Relaxed structures from a DFT study of an adlayer of NH2 on Al-terminated Al3Ta(110)

They can include metastable forms and reference structures, such as a clean host or a free molecule. Learned potentials proposed many of the starting structures, and made any amorphous part.

A slab (Al66H48N24Ta18), relaxed in rev-vdW-DF2 with the first 48 atoms held:
156
Lattice="10.8783 0 0 -2.7196 12.8247 0 0 0 25" pbc="T T F"
Al 1.36 2.138 6
Al 4.079 2.138 6
Al 6.799 2.138 6
Al 9.518 2.138 6
Al -1.36 6.412 6
Al 1.36 6.412 6
Al 4.079 6.412 6
Al 6.799 6.412 6
Al -1.36 10.687 6
Al 1.36 10.687 6
Al 4.079 10.687 6
Al 6.799 10.687 6
Al 0 0 7.36
Ta 2.72 0 7.36
Al 5.439 0 7.36
Ta 8.159 0 7.36
Ta 0 4.275 7.36
Al 2.72 4.275 7.36
Ta 5.439 4.275 7.36
Al 8.159 4.275 7.36
Al 0 8.55 7.36
Ta 2.72 8.55 7.36
Al 5.439 8.55 7.36
Ta 8.159 8.55 7.36
Al 1.36 2.138 8.72
Al 4.079 2.138 8.72
Al 6.799 2.138 8.72
Al 9.518 2.138 8.72
Al -1.36 6.412 8.72
Al 1.36 6.412 8.72
Al 4.079 6.412 8.72
Al 6.799 6.412 8.72
Al -1.36 10.687 8.72
Al 1.36 10.687 8.72
Al 4.079 10.687 8.72
Al 6.799 10.687 8.72
Ta 0 0 10.079
Al 2.72 0 10.079
Ta 5.439 0 10.079
Al 8.159 0 10.079
Al 0 4.275 10.079
Ta 2.72 4.275 10.079
Al 5.439 4.275 10.079
Ta 8.159 4.275 10.079
Ta 0 8.55 10.079
Al 2.72 8.55 10.079
Ta 5.439 8.55 10.079
Al 8.159 8.55 10.079
Al 4.075 6.347 11.39
Al 6.806 6.424 11.429
Al 1.365 2.14 11.542
Al 4.073 2.137 11.531
Al 6.8 2.138 11.457
Al 9.524 2.153 11.54
Al -1.316 6.416 11.501
Al 1.366 6.396 11.537
Al -1.356 10.705 11.547
Al 4.079 10.683 11.526
Al 6.827 10.704 11.52
Al 1.356 10.687 11.57
Ta 2.713 0.015 12.726
Ta 8.149 0.009 12.696
Ta 0.034 4.292 12.714
Ta 5.493 4.252 12.732
Ta 2.74 8.532 12.742
Al 0.005 0.009 12.844
Al 2.739 4.267 12.85
Al 8.198 4.268 12.815
Al 5.515 8.527 12.815
Ta 8.189 8.534 12.762
Al 5.396 0.006 12.891
Al 0.061 8.565 12.866
H 4.305 6.467 13.84
H 9.288 7.203 14.046
N 4.307 7.498 13.986
H 6.298 11.445 13.995
Al 6.773 6.391 14.089
Al 6.921 1.953 14.179
H 0.234 2.4 14.388
Al 3.802 10.521 14.411
H 3.186 2.37 14.677
N 8.522 6.824 14.678
H 0.645 6.851 14.74
N 5.605 11.036 14.707
H -2.348 11.488 14.696
H 8.991 3.282 14.817
H 0.761 11.031 14.824
N 5.202 4.061 14.926
H 4.673 3.193 15.037
H 4.465 7.71 14.968
Al 9.273 1.018 15.095
Al 9.627 5.315 15.119
Al 6.936 9.675 15.069
N 0.113 1.827 15.247
H 6.158 3.849 15.245
Al -1.157 9.549 15.155
Al 1.639 0.705 15.332
N 8.316 2.669 15.31
Al 1.519 4.729 15.346
H 3.054 6.567 15.329
N 0.354 6.229 15.519
N 8.385 10.835 15.489
N 3.145 1.902 15.6
H 8.531 7.399 15.552
Al 1.872 8.934 15.564
N 0.552 10.347 15.579
H 5.624 11.645 15.551
N 3.011 11.818 15.663
Al 4.51 0.514 15.781
N 6.016 1.653 15.943
H 0.107 2.516 16.027
N 3.049 5.816 16.036
N 6.205 6.314 15.991
N 3.687 9.396 16.123
H 3.868 12.137 16.147
H 8.086 3.134 16.195
H 3.099 2.61 16.348
H 4.352 8.637 16.307
H -2.345 11.433 16.342
Al 4.768 5.183 16.381
H 7.021 5.847 16.444
H 0.564 6.749 16.397
H 6.173 7.285 16.401
H 2.542 11.252 16.375
H 6.734 1.126 16.456
H 0.475 10.902 16.453
H 5.808 2.457 16.553
N 8.816 0.17 16.734
N -1.506 8.529 16.719
N 8.855 4.984 16.823
N 6.426 9.003 16.759
H 2.598 6.245 16.859
N 1.205 0.047 17.046
N 1.087 3.871 16.971
H -0.876 7.79 17.024
H 3.749 9.936 16.995
H 6.762 12.325 17.13
N 1.47 8.129 17.269
H 7.267 8.724 17.273
H 5.922 9.672 17.346
H 1.495 3.03 17.378
H 9.346 4.257 17.355
H 8.94 5.827 17.407
H 8.64 0.846 17.485
H -1.639 9.149 17.525
N 1.324 12.787 17.534
H 0.581 0.626 17.611
H -0.772 12.494 17.637
H 0.908 4.524 17.74
H 0.707 8.572 17.785
H 2.284 8.169 17.888
N 4.883 4.294 17.955
H 3.537 0.624 18.125
H 2.115 12.46 18.096
H 4.08 4.021 18.517
H 5.707 4.33 18.552

A slab (Al66H48N24Ta18), relaxed in rev-vdW-DF2 with the first 48 atoms held:
156
Lattice="10.8783 0 0 -2.7196 12.8247 0 0 0 25" pbc="T T F"
Al 1.36 2.138 6
Al 4.079 2.138 6
Al 6.799 2.138 6
Al 9.518 2.138 6
Al -1.36 6.412 6
Al 1.36 6.412 6
Al 4.079 6.412 6
Al 6.799 6.412 6
Al -1.36 10.687 6
Al 1.36 10.687 6
Al 4.079 10.687 6
Al 6.799 10.687 6
Al 0 0 7.36
Ta 2.72 0 7.36
Al 5.439 0 7.36
Ta 8.159 0 7.36
Ta 0 4.275 7.36
Al 2.72 4.275 7.36
Ta 5.439 4.275 7.36
Al 8.159 4.275 7.36
Al 0 8.55 7.36
Ta 2.72 8.55 7.36
Al 5.439 8.55 7.36
Ta 8.159 8.55 7.36
Al 1.36 2.138 8.72
Al 4.079 2.138 8.72
Al 6.799 2.138 8.72
Al 9.518 2.138 8.72
Al -1.36 6.412 8.72
Al 1.36 6.412 8.72
Al 4.079 6.412 8.72
Al 6.799 6.412 8.72
Al -1.36 10.687 8.72
Al 1.36 10.687 8.72
Al 4.079 10.687 8.72
Al 6.799 10.687 8.72
Ta 0 0 10.079
Al 2.72 0 10.079
Ta 5.439 0 10.079
Al 8.159 0 10.079
Al 0 4.275 10.079
Ta 2.72 4.275 10.079
Al 5.439 4.275 10.079
Ta 8.159 4.275 10.079
Ta 0 8.55 10.079
Al 2.72 8.55 10.079
Ta 5.439 8.55 10.079
Al 8.159 8.55 10.079
Al 6.794 6.372 11.431
Al 1.376 2.119 11.539
Al 6.793 2.134 11.491
Al 9.539 2.14 11.504
Al 1.351 6.404 11.521
Al 4.04 6.371 11.548
Al 9.524 6.359 11.505
Al -1.409 10.705 11.495
Al 1.288 10.7 11.46
Al 4.057 10.685 11.483
Al 4.098 2.071 11.561
Al 6.769 10.705 11.554
Ta 8.098 0.044 12.662
Ta 0.072 4.277 12.714
Ta 5.512 4.267 12.692
Al -0.085 8.48 12.74
Ta 8.128 8.524 12.655
Ta 2.578 8.616 12.725
Al 5.192 8.435 12.768
Ta -0.06 12.773 12.788
Al 10.811 0.045 12.887
Al 8.233 4.085 12.882
Al 2.797 4.197 12.873
Al 2.675 11.947 13.39
Al 6.893 6.207 14.203
H -1.589 7.515 14.227
N 6.279 8.053 14.27
Al -1.803 10.479 14.269
H 6.194 10.484 14.319
H 7.109 8.697 14.506
H -0.396 2.908 14.618
H 0.946 6.846 14.646
H 6.404 0.787 14.726
H 5.604 2.169 14.73
H 3.3 2.688 14.668
H 0.364 11.337 14.716
N 8.63 6.882 14.77
Al 8.759 1.371 15.041
Al 1.172 9.131 15.037
Al 3.909 9.605 15.001
H 7.272 3.458 15.058
Al -1.048 5.439 15.07
H 3.429 6.373 15.143
Al 1.304 1.127 15.158
H 5.737 8.158 15.174
N -0.107 10.535 15.216
N 5.597 10.56 15.164
H 5.413 11.585 15.154
N 5.718 1.318 15.323
N -0.338 2.112 15.289
Al 4 0.539 15.386
Al 1.637 4.72 15.382
N 2.966 11.245 15.443
H 7.542 11.95 15.441
N 2.907 2.138 15.454
Al 5.004 4.565 15.459
N 0.608 6.317 15.472
H 8.402 7.435 15.63
N 7.805 2.933 15.771
N 3.375 5.542 15.758
N 8.087 11.172 15.846
H 3.589 11.88 15.96
N 6.344 5.817 16.055
H 2.169 11.119 16.085
H -0.265 2.602 16.196
H -0.151 10.905 16.18
H 2.88 2.715 16.306
H 8.373 3.654 16.269
H 0.617 6.947 16.294
H -2.121 11.676 16.446
N 4.441 8.491 16.453
H 7.137 5.403 16.57
H 6.05 6.662 16.559
H 3.267 5.867 16.73
H 3.955 7.622 16.661
Al 6.734 10.144 16.707
N 8.314 0.695 16.814
N 9.285 5.053 16.846
Al 6.617 1.948 16.921
N 1.223 8.761 16.858
N 1.099 0.704 17.006
N 5.203 3.424 17.037
N 1.37 3.947 17.062
N 7.745 8.647 17.112
N 1.145 12.63 17.123
H 5.634 12.558 17.174
H 2.056 8.356 17.285
H 8.735 8.837 17.297
H 0.14 0.628 17.354
H 1.311 2.974 17.38
H 4.353 2.981 17.401
H -0.881 4.536 17.371
H 9.128 5.922 17.37
H 4.607 8.964 17.352
H 8.873 1.208 17.512
H 0.889 9.49 17.492
H 1.669 0.07 17.563
H 2.054 12.539 17.593
H 3.356 0.43 17.754
H 5.494 4.067 17.786
H 1.254 4.568 17.865
H 7.417 8.026 17.855
N 5.781 10.719 18.159
H 4.818 11.046 18.213
N 6.402 1.494 18.679
H 6.143 10.623 19.106
H 7.015 0.861 19.188
H 5.732 1.902 19.327

A slab (Al66H48N24Ta18), relaxed in rev-vdW-DF2 with the first 48 atoms held:
156
Lattice="10.8783 0 0 -2.7196 12.8247 0 0 0 25" pbc="T T F"
Al 1.36 2.138 6
Al 4.079 2.138 6
Al 6.799 2.138 6
Al 9.518 2.138 6
Al -1.36 6.412 6
Al 1.36 6.412 6
Al 4.079 6.412 6
Al 6.799 6.412 6
Al -1.36 10.687 6
Al 1.36 10.687 6
Al 4.079 10.687 6
Al 6.799 10.687 6
Al 0 0 7.36
Ta 2.72 0 7.36
Al 5.439 0 7.36
Ta 8.159 0 7.36
Ta 0 4.275 7.36
Al 2.72 4.275 7.36
Ta 5.439 4.275 7.36
Al 8.159 4.275 7.36
Al 0 8.55 7.36
Ta 2.72 8.55 7.36
Al 5.439 8.55 7.36
Ta 8.159 8.55 7.36
Al 1.36 2.138 8.72
Al 4.079 2.138 8.72
Al 6.799 2.138 8.72
Al 9.518 2.138 8.72
Al -1.36 6.412 8.72
Al 1.36 6.412 8.72
Al 4.079 6.412 8.72
Al 6.799 6.412 8.72
Al -1.36 10.687 8.72
Al 1.36 10.687 8.72
Al 4.079 10.687 8.72
Al 6.799 10.687 8.72
Ta 0 0 10.079
Al 2.72 0 10.079
Ta 5.439 0 10.079
Al 8.159 0 10.079
Al 0 4.275 10.079
Ta 2.72 4.275 10.079
Al 5.439 4.275 10.079
Ta 8.159 4.275 10.079
Ta 0 8.55 10.079
Al 2.72 8.55 10.079
Ta 5.439 8.55 10.079
Al 8.159 8.55 10.079
Al 6.777 6.416 11.43
Al 1.345 2.114 11.539
Al 4.07 2.072 11.499
Al 6.83 2.093 11.514
Al -1.342 6.399 11.495
Al -1.371 10.654 11.455
Al 1.306 10.684 11.463
Al 4.038 10.716 11.463
Al 6.774 10.667 11.46
Al 9.531 2.126 11.575
Al 1.374 6.409 11.575
Al 4.041 6.434 11.641
Ta 8.148 8.565 12.626
Ta 0.036 4.294 12.74
Ta 5.475 4.262 12.721
Ta -0.056 12.756 12.672
Ta 5.45 12.778 12.693
Al 8.198 4.301 12.795
Al -0.075 8.454 12.804
Al 5.208 8.623 12.778
Ta 2.604 8.709 12.785
Al 2.766 4.111 12.932
Al 8.137 12.572 12.908
Al 2.679 12.526 12.967
H 4.795 2.185 13.961
Al 6.785 6.236 14.215
H 0.794 2.291 14.329
N 6.299 8.161 14.268
N 5.58 2.681 14.415
Al -1.733 10.359 14.403
H 8.84 3.094 14.533
H 9.112 7.47 14.476
H 7.152 8.77 14.497
H 6.226 10.826 14.564
Al 6.966 1.437 14.663
H 0.568 11.369 14.717
H 3.055 6.843 14.856
H 0.384 6.973 14.899
N 8.484 6.789 14.964
H 4.187 0.912 15.068
Al 9.678 0.97 15.051
H 5.757 8.311 15.128
Al 1.231 9.147 15.101
N 0.551 1.807 15.215
N 8.481 2.433 15.243
Al 9.607 5.275 15.194
Al 3.882 9.921 15.169
N 0.044 10.622 15.234
Al 1.507 4.934 15.27
Al 4.585 4.937 15.309
H 5.206 2.858 15.364
N 5.601 10.762 15.386
Al 1.937 0.511 15.474
N 3.088 6.079 15.559
N 0.259 6.294 15.669
H 5.515 11.736 15.706
H 0.458 2.551 15.934
H 8.237 7.231 15.87
N 3.764 0.888 16.011
N 6.178 5.753 15.999
H 8.398 2.996 16.109
N 8.259 10.123 16.215
H -0.125 10.983 16.186
H 6.833 5.015 16.314
H 3.869 1.871 16.385
H 4.542 7.646 16.434
H 2.949 6.5 16.484
H 0.261 6.846 16.535
N 6.569 0.997 16.593
N 4.583 8.659 16.568
H 8.843 9.366 16.605
N 3.035 11.035 16.644
H 6.301 6.506 16.698
H -2.237 10.969 16.712
N 9.384 0.333 16.796
N 4.315 3.718 16.765
H 7.49 0.621 16.915
N 1.275 4.007 16.891
N 8.938 4.654 16.858
N 1.156 8.741 16.924
H 6.491 1.921 17.039
Al 6.39 9.696 16.954
H 2.361 10.349 17.04
Al 2.352 12.771 17.042
H 7.105 12.311 17.147
N -1.231 12.581 17.134
H 1.718 3.16 17.243
H 3.424 3.891 17.238
H 3.837 10.986 17.324
H 9.631 4.107 17.377
H 9.589 1.071 17.481
H 5.044 3.857 17.472
H 8.671 5.431 17.474
H 1.708 8.067 17.45
H 4.126 8.823 17.472
H 0.675 0.096 17.642
H 0.539 9.232 17.573
H 0.998 4.573 17.696
N 7.108 8.117 17.744
H -0.457 12.484 17.802
H 7.999 8.223 18.24
N 5.666 10.73 18.328
H 6.487 7.657 18.418
H 5.72 11.747 18.369
N 1.68 12.65 18.73
H 3.947 0.613 19.193
H 5.799 10.376 19.276
H 2.138 12.088 19.446

A slab (Al66H48N24Ta18), relaxed in rev-vdW-DF2 with the first 48 atoms held:
156
Lattice="10.8783 0 0 -2.7196 12.8247 0 0 0 25" pbc="T T F"
Al 1.36 2.138 6
Al 4.079 2.138 6
Al 6.799 2.138 6
Al 9.518 2.138 6
Al -1.36 6.412 6
Al 1.36 6.412 6
Al 4.079 6.412 6
Al 6.799 6.412 6
Al -1.36 10.687 6
Al 1.36 10.687 6
Al 4.079 10.687 6
Al 6.799 10.687 6
Al 0 0 7.36
Ta 2.72 0 7.36
Al 5.439 0 7.36
Ta 8.159 0 7.36
Ta 0 4.275 7.36
Al 2.72 4.275 7.36
Ta 5.439 4.275 7.36
Al 8.159 4.275 7.36
Al 0 8.55 7.36
Ta 2.72 8.55 7.36
Al 5.439 8.55 7.36
Ta 8.159 8.55 7.36
Al 1.36 2.138 8.72
Al 4.079 2.138 8.72
Al 6.799 2.138 8.72
Al 9.518 2.138 8.72
Al -1.36 6.412 8.72
Al 1.36 6.412 8.72
Al 4.079 6.412 8.72
Al 6.799 6.412 8.72
Al -1.36 10.687 8.72
Al 1.36 10.687 8.72
Al 4.079 10.687 8.72
Al 6.799 10.687 8.72
Ta 0 0 10.079
Al 2.72 0 10.079
Ta 5.439 0 10.079
Al 8.159 0 10.079
Al 0 4.275 10.079
Ta 2.72 4.275 10.079
Al 5.439 4.275 10.079
Ta 8.159 4.275 10.079
Ta 0 8.55 10.079
Al 2.72 8.55 10.079
Ta 5.439 8.55 10.079
Al 8.159 8.55 10.079
Al 6.779 2.149 11.359
Al -1.352 10.673 11.424
Al 1.353 2.13 11.539
Al 9.525 2.15 11.465
Al 1.391 6.407 11.524
Al 4.062 6.391 11.525
Al 6.812 6.366 11.518
Al 9.515 6.389 11.513
Al 6.8 10.621 11.486
Al 1.348 10.671 11.479
Al 4.15 10.666 11.467
Al 4.092 2.106 11.555
Ta 8.095 0.099 12.695
Ta 0.003 4.313 12.662
Ta 8.161 8.514 12.666
Al 8.172 4.095 12.834
Ta 5.442 4.241 12.802
Al -0.005 8.343 12.801
Ta 2.771 8.655 12.761
Al -2.666 12.724 12.843
Ta -0.036 12.808 12.76
Al 2.696 4.065 12.933
Al 2.842 12.025 13.266
Al 5.468 7.92 13.356
Al 6.397 1.809 13.911
H 10.268 2.388 14.041
Al -1.428 10.497 14.078
H 2.152 6.993 14.244
H 6.806 11.554 14.218
N 6.838 12.586 14.211
H 0.972 11.843 14.291
H 4.294 1.041 14.637
H 8.108 6.096 14.812
Al 1.282 9.549 14.811
N 0.253 11.188 14.792
H 9.069 4.836 14.863
H -1.059 7.492 14.91
Al 1.456 1.371 14.993
N -0.366 2.17 15.042
H 4.48 2.579 15.004
Al 3.989 5.391 14.975
Al 0.606 5.559 15.072
N 2.344 6.444 15.111
N 5.224 6.901 15.1
Al 4.048 9.644 15.213
N 3.338 11.485 15.246
N 4.898 1.657 15.259
Al 7.479 8.82 15.319
Al 8.853 1.131 15.394
H 6.121 6.531 15.422
H -0.356 3.113 15.452
N 8.34 5.311 15.453
H 6.155 10.92 15.529
Al 6.801 4.178 15.576
H 4.027 12.186 15.573
N -0.494 7.078 15.675
H 0.189 11.601 15.738
N 5.94 9.951 15.787
H 2.551 7.137 15.854
H 4.812 7.42 15.902
H 2.571 11.561 15.93
H -2.482 12.223 15.923
N -2.034 10.045 15.951
H -0.008 7.883 16.091
N 7.783 2.602 16.25
H -1.185 9.577 16.325
N 0.793 0.083 16.44
H 2.694 3.206 16.428
N 2.425 2.177 16.526
N 0.894 9.354 16.646
N 3.539 4.706 16.662
H 8.537 10.646 16.722
H 5.816 10.002 16.808
H 7.091 2.136 16.866
H 8.431 3.037 16.93
N 0.071 4.891 16.864
Al 9.23 6.187 16.904
N 7.721 7.633 16.877
N 3.79 8.755 16.895
H -1.162 12.43 16.932
N 8.814 0.22 17.025
Al 4.135 1.38 17.009
H 0.122 0.495 17.109
H 0.052 3.898 17.117
H 2.942 5.306 17.236
H 6.915 7.063 17.169
H 0.759 10.22 17.175
H 6.326 12.068 17.198
H 1.783 2.186 17.331
H 4.207 4.261 17.292
N 6.279 4.729 17.313
H 1.217 8.631 17.289
H 2.945 8.958 17.421
H 5.57 5.426 17.53
N 0.947 12.455 17.548
H 0.68 5.303 17.584
H 4.552 8.715 17.579
H 8.149 0.504 17.747
H 7.905 8.26 17.672
H 7.076 4.87 17.948
H 1.775 11.934 17.862
H 5.628 3.013 18.217
N 5.254 2.053 18.265
H 0.377 12.516 18.402
N 9.117 6.012 18.718
H 5.213 1.74 19.234
H 9.7 5.394 19.277
H 8.473 6.508 19.331
